Relaxed structures from a DFT study of Cl at the Σ7 (321)[-111] symmetric tilt grain boundary in fcc Cu

They can include metastable forms and reference structures, such as a clean host or a free molecule. Learned potentials proposed many of the starting structures, and made any amorphous part.

A slab (1 Cl and 200 Cu atoms), relaxed in r2SCAN with the first 32 atoms held:
201
Lattice="8.2576 -3.8621 0 8.2576 7.7243 0 0 0 36.37" pbc="T T F"
Cu 4.974 -0.899 16.291
Cu 11.168 -0.899 16.291
Cu 9.103 2.963 16.291
Cu 15.297 2.963 16.291
Cu 6.921 -2.365 17.173
Cu 4.856 1.497 17.173
Cu 11.05 1.497 17.173
Cu 8.985 5.359 17.173
Cu 0.884 0.216 17.443
Cu 7.078 0.216 17.443
Cu 5.014 4.078 17.443
Cu 11.207 4.078 17.443
Cu 2.869 -1.207 17.562
Cu 9.063 -1.207 17.562
Cu 6.998 2.655 17.562
Cu 13.192 2.655 17.562
Cu 5.237 -0.889 18.631
Cu 11.431 -0.889 18.631
Cu 9.366 2.973 18.631
Cu 15.559 2.973 18.631
Cu 3.312 0.571 19.028
Cu 9.506 0.571 19.028
Cu 7.441 4.433 19.028
Cu 13.635 4.433 19.028
Cu 9.502 -2.153 19.629
Cu 7.438 1.709 19.629
Cu 13.631 1.709 19.629
Cu 11.566 5.571 19.629
Cu 7.442 -0.772 19.793
Cu 5.377 3.09 19.793
Cu 11.571 3.09 19.793
Cu 9.506 6.952 19.793
Cl 8.107 0.032 4.769
Cu 7.01 1.046 6.422
Cu 9.113 -2.894 6.488
Cu 13.228 1.036 6.507
Cu 11.176 4.88 6.511
Cu 9.09 -0.394 6.787
Cu 2.894 -0.382 6.912
Cu 7 3.512 6.912
Cu 13.211 3.497 6.905
Cu 4.949 -1.747 7.33
Cu 2.879 2.104 7.322
Cu 9.073 2.142 7.334
Cu 7.013 5.991 7.314
Cu 7.005 -3.133 7.771
Cu 4.941 0.731 7.763
Cu 11.124 0.713 7.763
Cu 9.065 4.595 7.76
Cu 6.988 -0.67 8.239
Cu 4.922 3.173 8.216
Cu 11.121 3.169 8.225
Cu 9.054 7.039 8.23
Cu 9.06 -2.013 8.731
Cu 6.988 1.821 8.724
Cu 13.186 1.828 8.763
Cu 11.123 5.688 8.77
Cu 9.074 0.444 9.177
Cu 2.886 0.458 9.233
Cu 7.012 4.324 9.231
Cu 13.207 4.318 9.233
Cu 4.954 -0.919 9.701
Cu 11.149 -0.922 9.695
Cu 9.076 2.936 9.694
Cu 15.275 2.941 9.703
Cu 7.02 -2.299 10.171
Cu 4.951 1.563 10.178
Cu 11.139 1.557 10.175
Cu 9.078 5.424 10.176
Cu 0.826 0.174 10.637
Cu 7.024 0.174 10.642
Cu 4.954 4.026 10.639
Cu 11.146 4.025 10.646
Cu 2.893 -1.21 11.134
Cu 9.089 -1.206 11.122
Cu 7.02 2.65 11.121
Cu 13.213 2.65 11.131
Cu 2.891 1.279 11.598
Cu 9.086 1.272 11.583
Cu 7.021 5.138 11.602
Cu 13.216 5.14 11.599
Cu 4.959 -0.092 12.08
Cu 11.15 -0.095 12.078
Cu 9.084 3.765 12.076
Cu 15.279 3.768 12.079
Cu 7.031 -1.476 12.569
Cu 4.966 2.385 12.579
Cu 11.157 2.383 12.576
Cu 9.093 6.247 12.573
Cu 9.087 -2.876 13.033
Cu 7.026 0.987 13.033
Cu 13.217 0.983 13.032
Cu 11.151 4.845 13.035
Cu 2.894 -0.372 13.522
Cu 9.089 -0.373 13.522
Cu 7.024 3.487 13.522
Cu 13.215 3.488 13.523
Cu 4.969 -1.743 13.962
Cu 2.904 2.119 13.963
Cu 9.097 2.118 13.958
Cu 7.032 5.981 13.964
Cu 7.024 -3.118 14.48
Cu 4.961 0.744 14.482
Cu 11.154 0.743 14.48
Cu 9.089 4.606 14.479
Cu 7.052 -0.684 15.018
Cu 4.988 3.179 15.024
Cu 11.179 3.178 15.024
Cu 9.115 7.041 15.021
Cu 9.08 -2.077 15.37
Cu 7.017 1.785 15.371
Cu 13.209 1.785 15.37
Cu 11.145 5.648 15.37
Cu 2.906 0.518 15.897
Cu 9.1 0.52 15.898
Cu 7.036 4.38 15.896
Cu 13.228 4.381 15.897
Cu 7.445 -3.176 20.478
Cu 5.38 0.687 20.478
Cu 11.573 0.687 20.479
Cu 9.509 4.549 20.479
Cu 5.397 -1.774 20.981
Cu 3.333 2.089 20.98
Cu 9.527 2.089 20.981
Cu 7.462 5.95 20.98
Cu 3.298 -0.412 21.389
Cu 9.491 -0.412 21.389
Cu 7.427 3.45 21.389
Cu 13.62 3.45 21.39
Cu 1.25 0.926 21.917
Cu 7.443 0.926 21.916
Cu 5.378 4.788 21.917
Cu 11.571 4.788 21.917
Cu 7.452 -1.522 22.347
Cu 5.387 2.341 22.347
Cu 11.581 2.341 22.348
Cu 9.516 6.203 22.348
Cu 5.369 -0.141 22.867
Cu 11.562 -0.14 22.867
Cu 9.498 3.722 22.868
Cu 15.691 3.722 22.867
Cu 3.313 1.233 23.336
Cu 9.506 1.233 23.336
Cu 7.442 5.095 23.335
Cu 13.635 5.095 23.336
Cu 3.307 -1.25 23.793
Cu 9.5 -1.25 23.793
Cu 7.436 2.612 23.793
Cu 13.629 2.612 23.793
Cu 1.245 0.123 24.29
Cu 7.438 0.123 24.289
Cu 5.374 3.985 24.29
Cu 11.567 3.985 24.29
Cu 7.438 -2.351 24.762
Cu 5.373 1.511 24.763
Cu 11.567 1.512 24.763
Cu 9.502 5.374 24.763
Cu 5.371 -0.977 25.247
Cu 3.306 2.885 25.247
Cu 9.5 2.885 25.247
Cu 7.435 6.747 25.246
Cu 3.306 0.395 25.724
Cu 9.499 0.395 25.724
Cu 7.434 4.257 25.723
Cu 13.628 4.257 25.724
Cu 9.493 -2.076 26.192
Cu 7.428 1.785 26.192
Cu 13.622 1.785 26.192
Cu 11.557 5.647 26.193
Cu 7.433 -0.692 26.677
Cu 5.369 3.17 26.677
Cu 11.562 3.17 26.677
Cu 9.498 7.033 26.677
Cu 7.427 -3.172 27.141
Cu 5.363 0.69 27.142
Cu 11.556 0.69 27.142
Cu 9.492 4.552 27.141
Cu 5.344 -1.804 27.608
Cu 3.279 2.058 27.608
Cu 9.472 2.057 27.608
Cu 7.408 5.92 27.607
Cu 3.273 -0.461 28.145
Cu 9.466 -0.462 28.144
Cu 7.401 3.4 28.144
Cu 13.595 3.4 28.144
Cu 1.221 0.952 28.614
Cu 7.414 0.951 28.614
Cu 5.349 4.813 28.613
Cu 11.543 4.813 28.614
Cu 7.426 -1.518 29.062
Cu 5.362 2.345 29.063
Cu 11.555 2.344 29.062
Cu 9.491 6.207 29.061
Cu 5.359 -0.147 29.467
Cu 11.552 -0.147 29.467
Cu 9.488 3.714 29.466
Cu 15.681 3.715 29.465
Cu 3.33 1.247 29.863
Cu 9.523 1.246 29.863
Cu 7.458 5.108 29.861
Cu 13.651 5.109 29.862

A slab (1 Cl and 199 Cu atoms), relaxed in r2SCAN with the first 32 atoms held:
200
Lattice="8.2576 -3.8621 0 8.2576 7.7243 0 0 0 36.37" pbc="T T F"
Cu 4.974 -0.899 16.291
Cu 11.168 -0.899 16.291
Cu 9.103 2.963 16.291
Cu 15.297 2.963 16.291
Cu 6.921 -2.365 17.173
Cu 4.856 1.497 17.173
Cu 11.05 1.497 17.173
Cu 8.985 5.359 17.173
Cu 0.884 0.216 17.443
Cu 7.078 0.216 17.443
Cu 5.014 4.078 17.443
Cu 11.207 4.078 17.443
Cu 2.869 -1.207 17.562
Cu 9.063 -1.207 17.562
Cu 6.998 2.655 17.562
Cu 13.192 2.655 17.562
Cu 5.237 -0.889 18.631
Cu 11.431 -0.889 18.631
Cu 9.366 2.973 18.631
Cu 15.559 2.973 18.631
Cu 3.312 0.571 19.028
Cu 9.506 0.571 19.028
Cu 7.441 4.433 19.028
Cu 13.635 4.433 19.028
Cu 9.502 -2.153 19.629
Cu 7.438 1.709 19.629
Cu 13.631 1.709 19.629
Cu 11.566 5.571 19.629
Cu 7.442 -0.772 19.793
Cu 5.377 3.09 19.793
Cu 11.571 3.09 19.793
Cu 9.506 6.952 19.793
Cl 8.226 -0.875 5.16
Cu 9.009 -2.571 6.457
Cu 7.368 0.742 6.498
Cu 13.239 0.999 6.521
Cu 11.157 4.906 6.507
Cu 2.859 -0.316 6.891
Cu 7.012 3.414 6.893
Cu 13.194 3.486 6.902
Cu 4.921 -1.741 7.331
Cu 7 5.956 7.316
Cu 2.906 2.117 7.376
Cu 9.119 2.188 7.36
Cu 5.001 0.723 7.714
Cu 6.973 -3.157 7.797
Cu 11.14 0.737 7.795
Cu 9.052 4.627 7.754
Cu 9.043 7.119 8.14
Cu 4.931 3.174 8.243
Cu 11.129 3.204 8.238
Cu 6.978 -0.739 8.324
Cu 7.014 1.779 8.697
Cu 9.071 -2.028 8.784
Cu 13.192 1.839 8.768
Cu 11.101 5.721 8.756
Cu 9.071 0.438 9.149
Cu 2.895 0.47 9.218
Cu 7.005 4.303 9.216
Cu 13.198 4.329 9.236
Cu 4.937 -0.913 9.706
Cu 11.137 -0.903 9.702
Cu 9.077 2.944 9.701
Cu 15.282 2.929 9.697
Cu 7.016 -2.32 10.203
Cu 4.962 1.563 10.166
Cu 11.131 1.568 10.174
Cu 9.072 5.437 10.15
Cu 0.83 0.158 10.644
Cu 4.953 4.031 10.649
Cu 11.143 4.042 10.645
Cu 7.027 0.171 10.652
Cu 2.888 -1.201 11.128
Cu 9.087 -1.202 11.13
Cu 7.019 2.647 11.108
Cu 13.211 2.656 11.129
Cu 2.896 1.284 11.591
Cu 9.086 1.276 11.586
Cu 7.022 5.136 11.596
Cu 13.21 5.144 11.608
Cu 4.96 -0.092 12.083
Cu 11.151 -0.09 12.084
Cu 9.083 3.771 12.07
Cu 15.278 3.761 12.083
Cu 7.03 -1.477 12.581
Cu 4.966 2.385 12.576
Cu 11.156 2.387 12.573
Cu 9.094 6.241 12.571
Cu 9.087 -2.878 13.03
Cu 7.027 0.989 13.032
Cu 13.219 0.987 13.034
Cu 11.147 4.85 13.033
Cu 2.895 -0.37 13.521
Cu 9.089 -0.37 13.522
Cu 7.024 3.487 13.515
Cu 13.214 3.489 13.524
Cu 4.967 -1.743 13.968
Cu 2.904 2.119 13.961
Cu 9.098 2.122 13.957
Cu 7.033 5.981 13.963
Cu 7.024 -3.117 14.485
Cu 4.961 0.746 14.483
Cu 11.154 0.747 14.482
Cu 9.087 4.605 14.482
Cu 7.051 -0.681 15.021
Cu 4.987 3.181 15.021
Cu 11.178 3.182 15.02
Cu 9.115 7.042 15.018
Cu 9.08 -2.075 15.369
Cu 7.018 1.788 15.37
Cu 13.209 1.787 15.371
Cu 11.142 5.65 15.371
Cu 2.906 0.519 15.897
Cu 9.1 0.52 15.896
Cu 7.035 4.379 15.893
Cu 13.227 4.381 15.9
Cu 7.445 -3.176 20.478
Cu 5.381 0.687 20.479
Cu 11.573 0.687 20.479
Cu 9.509 4.548 20.479
Cu 5.397 -1.774 20.98
Cu 3.333 2.089 20.98
Cu 9.526 2.089 20.981
Cu 7.462 5.95 20.98
Cu 3.298 -0.412 21.389
Cu 9.491 -0.412 21.388
Cu 7.427 3.45 21.389
Cu 13.62 3.45 21.39
Cu 1.25 0.926 21.917
Cu 7.443 0.926 21.917
Cu 5.378 4.788 21.916
Cu 11.571 4.788 21.917
Cu 7.452 -1.522 22.347
Cu 5.387 2.341 22.348
Cu 11.58 2.341 22.348
Cu 9.516 6.203 22.348
Cu 5.369 -0.141 22.867
Cu 11.562 -0.141 22.868
Cu 9.498 3.722 22.868
Cu 15.691 3.721 22.867
Cu 3.313 1.233 23.336
Cu 9.506 1.233 23.335
Cu 7.441 5.095 23.335
Cu 13.635 5.095 23.336
Cu 3.307 -1.25 23.793
Cu 9.5 -1.25 23.793
Cu 7.436 2.612 23.793
Cu 13.629 2.612 23.793
Cu 1.245 0.123 24.29
Cu 7.438 0.123 24.289
Cu 5.373 3.985 24.29
Cu 11.567 3.985 24.29
Cu 7.438 -2.351 24.762
Cu 5.373 1.511 24.763
Cu 11.567 1.511 24.763
Cu 9.502 5.374 24.763
Cu 5.37 -0.977 25.247
Cu 3.306 2.885 25.247
Cu 9.499 2.884 25.247
Cu 7.435 6.747 25.247
Cu 3.305 0.395 25.724
Cu 9.498 0.395 25.723
Cu 7.434 4.258 25.723
Cu 13.627 4.257 25.724
Cu 9.493 -2.076 26.192
Cu 7.428 1.785 26.192
Cu 13.621 1.785 26.192
Cu 11.557 5.648 26.193
Cu 7.433 -0.692 26.677
Cu 5.368 3.17 26.677
Cu 11.562 3.17 26.677
Cu 9.498 7.033 26.677
Cu 7.427 -3.171 27.141
Cu 5.363 0.691 27.142
Cu 11.556 0.69 27.142
Cu 9.491 4.552 27.141
Cu 5.343 -1.804 27.608
Cu 3.279 2.057 27.608
Cu 9.472 2.057 27.607
Cu 7.407 5.92 27.607
Cu 3.273 -0.461 28.145
Cu 9.466 -0.462 28.144
Cu 7.401 3.4 28.143
Cu 13.594 3.401 28.144
Cu 1.221 0.952 28.614
Cu 7.414 0.951 28.614
Cu 5.349 4.813 28.613
Cu 11.543 4.814 28.614
Cu 7.426 -1.517 29.062
Cu 5.362 2.345 29.063
Cu 11.555 2.344 29.062
Cu 9.49 6.207 29.061
Cu 5.359 -0.147 29.468
Cu 11.552 -0.148 29.467
Cu 9.488 3.714 29.465
Cu 15.681 3.715 29.466
Cu 3.329 1.247 29.864
Cu 9.522 1.246 29.863
Cu 7.457 5.108 29.861
Cu 13.651 5.109 29.863

A slab (1 Cl and 200 Cu atoms), relaxed in r2SCAN with the first 32 atoms held:
201
Lattice="8.2576 -3.8621 0 8.2576 7.7243 0 0 0 36.37" pbc="T T F"
Cu 4.974 -0.899 16.291
Cu 11.168 -0.899 16.291
Cu 9.103 2.963 16.291
Cu 15.297 2.963 16.291
Cu 6.921 -2.365 17.173
Cu 4.856 1.497 17.173
Cu 11.05 1.497 17.173
Cu 8.985 5.359 17.173
Cu 0.884 0.216 17.443
Cu 7.078 0.216 17.443
Cu 5.014 4.078 17.443
Cu 11.207 4.078 17.443
Cu 2.869 -1.207 17.562
Cu 9.063 -1.207 17.562
Cu 6.998 2.655 17.562
Cu 13.192 2.655 17.562
Cu 5.237 -0.889 18.631
Cu 11.431 -0.889 18.631
Cu 9.366 2.973 18.631
Cu 15.559 2.973 18.631
Cu 3.312 0.571 19.028
Cu 9.506 0.571 19.028
Cu 7.441 4.433 19.028
Cu 13.635 4.433 19.028
Cu 9.502 -2.153 19.629
Cu 7.438 1.709 19.629
Cu 13.631 1.709 19.629
Cu 11.566 5.571 19.629
Cu 7.442 -0.772 19.793
Cu 5.377 3.09 19.793
Cu 11.571 3.09 19.793
Cu 9.506 6.952 19.793
Cu 9.114 -2.841 6.509
Cu 7.05 1.02 6.508
Cu 13.243 1.02 6.509
Cu 11.179 4.882 6.51
Cu 2.888 -0.374 6.902
Cu 9.081 -0.374 6.901
Cu 7.016 3.487 6.9
Cu 13.21 3.487 6.902
Cu 4.953 -1.746 7.311
Cu 2.888 2.117 7.31
Cu 9.081 2.116 7.31
Cu 7.017 5.978 7.311
Cu 7.005 -3.139 7.754
Cu 4.941 0.723 7.754
Cu 11.134 0.723 7.755
Cu 9.069 4.585 7.755
Cu 6.992 -0.69 8.221
Cu 4.928 3.172 8.222
Cu 11.121 3.171 8.222
Cu 9.056 7.034 8.222
Cu 9.063 -2.032 8.763
Cu 6.998 1.83 8.763
Cu 13.191 1.83 8.763
Cu 11.127 5.692 8.764
Cu 2.888 0.46 9.226
Cu 9.081 0.459 9.226
Cu 7.016 4.321 9.226
Cu 13.21 4.321 9.226
Cu 4.958 -0.92 9.695
Cu 11.151 -0.92 9.696
Cu 9.086 2.942 9.695
Cu 15.279 2.943 9.695
Cu 7.018 -2.303 10.171
Cu 4.954 1.559 10.172
Cu 11.147 1.559 10.173
Cu 9.082 5.421 10.172
Cu 0.829 0.166 10.643
Cu 7.023 0.165 10.642
Cu 4.958 4.027 10.643
Cu 11.151 4.027 10.643
Cu 2.897 -1.209 11.131
Cu 9.09 -1.209 11.13
Cu 7.026 2.653 11.13
Cu 13.219 2.653 11.131
Cu 2.897 1.277 11.598
Cu 9.091 1.277 11.598
Cu 7.026 5.14 11.597
Cu 13.219 5.14 11.598
Cu 4.961 -0.094 12.08
Cu 11.154 -0.094 12.081
Cu 9.089 3.768 12.08
Cu 15.282 3.768 12.08
Cu 7.033 -1.479 12.573
Cu 4.968 2.384 12.573
Cu 11.161 2.384 12.574
Cu 9.097 6.246 12.573
Cu 9.091 -2.877 13.033
Cu 7.027 0.985 13.033
Cu 13.22 0.985 13.034
Cu 11.156 4.847 13.034
Cu 2.897 -0.373 13.524
Cu 9.09 -0.373 13.523
Cu 7.026 3.49 13.523
Cu 13.219 3.49 13.524
Cu 4.971 -1.743 13.963
Cu 2.907 2.119 13.963
Cu 9.1 2.119 13.963
Cu 7.036 5.981 13.962
Cu 7.027 -3.118 14.481
Cu 4.962 0.744 14.481
Cu 11.156 0.744 14.482
Cu 9.092 4.606 14.481
Cu 7.052 -0.684 15.02
Cu 4.988 3.179 15.021
Cu 11.181 3.179 15.021
Cu 9.117 7.041 15.02
Cu 9.082 -2.076 15.37
Cu 7.017 1.786 15.37
Cu 13.211 1.786 15.371
Cu 11.146 5.647 15.371
Cu 2.907 0.519 15.898
Cu 9.1 0.519 15.897
Cu 7.036 4.381 15.897
Cu 13.23 4.381 15.898
Cu 7.443 -3.175 20.479
Cu 5.38 0.687 20.479
Cu 11.573 0.688 20.478
Cu 9.509 4.548 20.479
Cu 5.397 -1.773 20.982
Cu 3.333 2.088 20.98
Cu 9.527 2.088 20.979
Cu 7.461 5.95 20.981
Cu 3.297 -0.412 21.387
Cu 9.492 -0.413 21.39
Cu 13.618 3.45 21.386
Cu 7.427 3.451 21.385
Cu 1.248 0.927 21.917
Cu 7.443 0.925 21.915
Cu 5.378 4.787 21.917
Cu 11.57 4.787 21.918
Cu 7.452 -1.521 22.348
Cu 5.387 2.34 22.348
Cu 9.515 6.204 22.345
Cu 11.579 2.339 22.354
Cu 5.368 -0.14 22.868
Cu 11.563 -0.141 22.868
Cu 9.497 3.72 22.868
Cu 15.689 3.721 22.867
Cu 3.31 1.233 23.335
Cu 9.507 1.234 23.334
Cu 7.44 5.093 23.336
Cu 13.633 5.092 23.334
Cu 3.305 -1.249 23.792
Cu 9.502 -1.249 23.796
Cu 7.436 2.613 23.788
Cu 13.627 2.61 23.789
Cu 1.245 0.123 24.289
Cu 7.439 0.124 24.289
Cu 5.373 3.984 24.291
Cu 11.564 3.982 24.293
Cu 7.438 -2.351 24.76
Cu 5.37 1.513 24.761
Cu 11.566 1.505 24.777
Cu 9.501 5.372 24.757
Cu 5.37 -0.979 25.241
Cu 7.433 6.744 25.245
Cu 3.308 2.887 25.254
Cu 9.497 2.882 25.254
Cu 3.306 0.403 25.727
Cu 9.503 0.403 25.722
Cu 7.434 4.255 25.726
Cu 13.626 4.254 25.719
Cu 9.499 -2.073 26.192
Cu 7.429 1.788 26.185
Cu 13.618 1.782 26.188
Cu 11.557 5.649 26.187
Cu 7.434 -0.692 26.669
Cu 5.371 3.167 26.677
Cu 11.557 3.163 26.677
Cu 9.498 7.03 26.668
Cu 7.43 -3.176 27.133
Cu 5.367 0.687 27.133
Cu 9.493 4.554 27.134
Cu 11.554 0.674 27.187
Cu 5.345 -1.811 27.599
Cu 9.468 2.048 27.643
Cu 3.282 2.075 27.638
Cu 7.409 5.917 27.607
Cu 3.277 -0.459 28.133
Cu 9.467 -0.442 28.125
Cu 7.402 3.401 28.149
Cu 13.601 3.397 28.139
Cu 1.228 0.957 28.597
Cu 7.422 0.957 28.604
Cu 5.348 4.803 28.602
Cu 11.545 4.822 28.608
Cu 7.43 -1.52 29.041
Cu 5.361 2.329 29.048
Cu 11.554 2.37 29.036
Cu 9.494 6.218 29.058
Cu 5.374 -0.157 29.454
Cu 9.477 3.74 29.453
Cu 15.69 3.723 29.461
Cu 11.571 -0.171 29.574
Cu 3.338 1.19 29.88
Cu 9.487 1.27 29.946
Cu 7.45 5.124 29.863
Cu 13.657 5.105 29.859
Cl 10.63 0.307 31.596

A slab (1 Cl and 199 Cu atoms), relaxed in r2SCAN with the first 32 atoms held:
200
Lattice="8.2576 -3.8621 0 8.2576 7.7243 0 0 0 36.37" pbc="T T F"
Cu 4.974 -0.899 16.291
Cu 11.168 -0.899 16.291
Cu 9.103 2.963 16.291
Cu 15.297 2.963 16.291
Cu 6.921 -2.365 17.173
Cu 4.856 1.497 17.173
Cu 11.05 1.497 17.173
Cu 8.985 5.359 17.173
Cu 0.884 0.216 17.443
Cu 7.078 0.216 17.443
Cu 5.014 4.078 17.443
Cu 11.207 4.078 17.443
Cu 2.869 -1.207 17.562
Cu 9.063 -1.207 17.562
Cu 6.998 2.655 17.562
Cu 13.192 2.655 17.562
Cu 5.237 -0.889 18.631
Cu 11.431 -0.889 18.631
Cu 9.366 2.973 18.631
Cu 15.559 2.973 18.631
Cu 3.312 0.571 19.028
Cu 9.506 0.571 19.028
Cu 7.441 4.433 19.028
Cu 13.635 4.433 19.028
Cu 9.502 -2.153 19.629
Cu 7.438 1.709 19.629
Cu 13.631 1.709 19.629
Cu 11.566 5.571 19.629
Cu 7.442 -0.772 19.793
Cu 5.377 3.09 19.793
Cu 11.571 3.09 19.793
Cu 9.506 6.952 19.793
Cu 9.114 -2.84 6.509
Cu 7.05 1.021 6.507
Cu 13.242 1.02 6.508
Cu 11.178 4.883 6.509
Cu 2.888 -0.374 6.902
Cu 9.081 -0.373 6.901
Cu 7.016 3.488 6.899
Cu 13.209 3.488 6.901
Cu 4.952 -1.746 7.311
Cu 2.888 2.117 7.31
Cu 9.081 2.117 7.31
Cu 7.016 5.979 7.31
Cu 7.005 -3.139 7.754
Cu 4.941 0.724 7.754
Cu 11.134 0.724 7.754
Cu 9.069 4.585 7.755
Cu 6.992 -0.69 8.222
Cu 4.928 3.172 8.222
Cu 11.12 3.172 8.222
Cu 9.056 7.034 8.222
Cu 9.062 -2.031 8.763
Cu 6.998 1.831 8.762
Cu 13.191 1.831 8.763
Cu 11.126 5.693 8.764
Cu 2.887 0.46 9.226
Cu 9.08 0.46 9.226
Cu 7.016 4.322 9.225
Cu 13.209 4.322 9.226
Cu 4.957 -0.919 9.695
Cu 11.15 -0.919 9.695
Cu 9.086 2.943 9.696
Cu 15.279 2.943 9.695
Cu 7.018 -2.303 10.171
Cu 4.954 1.559 10.172
Cu 11.147 1.559 10.172
Cu 9.082 5.421 10.172
Cu 0.829 0.166 10.643
Cu 7.022 0.166 10.642
Cu 4.958 4.028 10.642
Cu 11.151 4.028 10.643
Cu 2.897 -1.209 11.13
Cu 9.09 -1.209 11.13
Cu 7.026 2.653 11.13
Cu 13.219 2.653 11.13
Cu 2.897 1.278 11.598
Cu 9.09 1.278 11.598
Cu 7.026 5.14 11.597
Cu 13.219 5.14 11.598
Cu 4.96 -0.094 12.081
Cu 11.154 -0.094 12.081
Cu 9.089 3.768 12.08
Cu 15.282 3.768 12.08
Cu 7.032 -1.478 12.573
Cu 4.968 2.384 12.573
Cu 11.161 2.384 12.573
Cu 9.097 6.246 12.573
Cu 9.091 -2.877 13.034
Cu 7.027 0.985 13.033
Cu 13.22 0.986 13.033
Cu 11.156 4.848 13.033
Cu 2.897 -0.373 13.524
Cu 9.09 -0.373 13.523
Cu 7.026 3.49 13.522
Cu 13.219 3.49 13.524
Cu 4.971 -1.743 13.963
Cu 2.907 2.119 13.963
Cu 9.1 2.119 13.963
Cu 7.035 5.981 13.963
Cu 7.026 -3.118 14.48
Cu 4.962 0.744 14.481
Cu 11.156 0.744 14.481
Cu 9.091 4.606 14.481
Cu 7.052 -0.683 15.02
Cu 4.988 3.179 15.02
Cu 11.181 3.179 15.02
Cu 9.117 7.041 15.021
Cu 9.082 -2.076 15.371
Cu 7.017 1.786 15.37
Cu 13.21 1.786 15.371
Cu 11.146 5.647 15.37
Cu 2.907 0.519 15.899
Cu 9.101 0.519 15.898
Cu 7.036 4.381 15.896
Cu 13.23 4.381 15.898
Cu 7.443 -3.174 20.478
Cu 5.38 0.687 20.479
Cu 11.572 0.687 20.477
Cu 9.51 4.548 20.475
Cu 5.395 -1.772 20.98
Cu 3.333 2.089 20.98
Cu 9.527 2.088 20.981
Cu 7.462 5.952 20.976
Cu 3.296 -0.411 21.385
Cu 9.491 -0.412 21.391
Cu 7.427 3.45 21.387
Cu 13.618 3.45 21.387
Cu 1.248 0.927 21.916
Cu 7.443 0.925 21.916
Cu 5.377 4.787 21.914
Cu 11.569 4.787 21.925
Cu 7.45 -1.52 22.348
Cu 5.387 2.34 22.346
Cu 9.515 6.201 22.346
Cu 11.579 2.34 22.35
Cu 5.368 -0.14 22.869
Cu 11.562 -0.14 22.866
Cu 9.498 3.722 22.866
Cu 15.687 3.722 22.864
Cu 3.311 1.233 23.336
Cu 9.507 1.234 23.339
Cu 7.441 5.094 23.327
Cu 13.63 5.091 23.331
Cu 3.304 -1.249 23.793
Cu 9.5 -1.248 23.797
Cu 7.437 2.611 23.793
Cu 13.626 2.608 23.79
Cu 1.243 0.119 24.285
Cu 7.439 0.125 24.293
Cu 5.371 3.984 24.284
Cu 11.562 3.973 24.309
Cu 7.436 -2.351 24.757
Cu 5.373 1.513 24.762
Cu 11.565 1.509 24.773
Cu 9.5 5.37 24.764
Cu 5.369 -0.981 25.24
Cu 3.306 2.889 25.248
Cu 9.501 2.884 25.249
Cu 7.429 6.744 25.237
Cu 3.302 0.407 25.728
Cu 9.503 0.404 25.729
Cu 7.431 4.259 25.712
Cu 13.62 4.251 25.715
Cu 9.499 -2.079 26.184
Cu 7.436 1.791 26.196
Cu 13.612 1.78 26.186
Cu 11.553 5.643 26.18
Cu 7.437 -0.695 26.67
Cu 11.55 3.146 26.732
Cu 5.363 3.167 26.669
Cu 9.496 7.031 26.67
Cu 7.431 -3.177 27.123
Cu 5.359 0.681 27.126
Cu 9.489 4.544 27.14
Cu 11.541 0.689 27.182
Cu 5.343 -1.817 27.594
Cu 3.281 2.085 27.637
Cu 7.406 5.923 27.595
Cu 9.474 2.04 27.663
Cu 3.278 -0.465 28.12
Cu 9.469 -0.43 28.127
Cu 7.405 3.398 28.136
Cu 13.599 3.395 28.133
Cu 7.422 0.946 28.576
Cu 1.232 0.973 28.603
Cu 5.358 4.792 28.569
Cu 11.545 4.827 28.602
Cu 7.429 -1.526 29.027
Cu 5.375 2.315 29.041
Cu 11.538 2.379 29.126
Cu 9.494 6.237 29.058
Cu 5.379 -0.166 29.449
Cu 9.469 3.775 29.436
Cu 11.561 -0.213 29.537
Cu 15.689 3.728 29.451
Cu 7.442 5.133 29.847
Cu 3.35 1.181 29.865
Cu 13.658 5.103 29.855
Cl 11.239 1.33 31.119
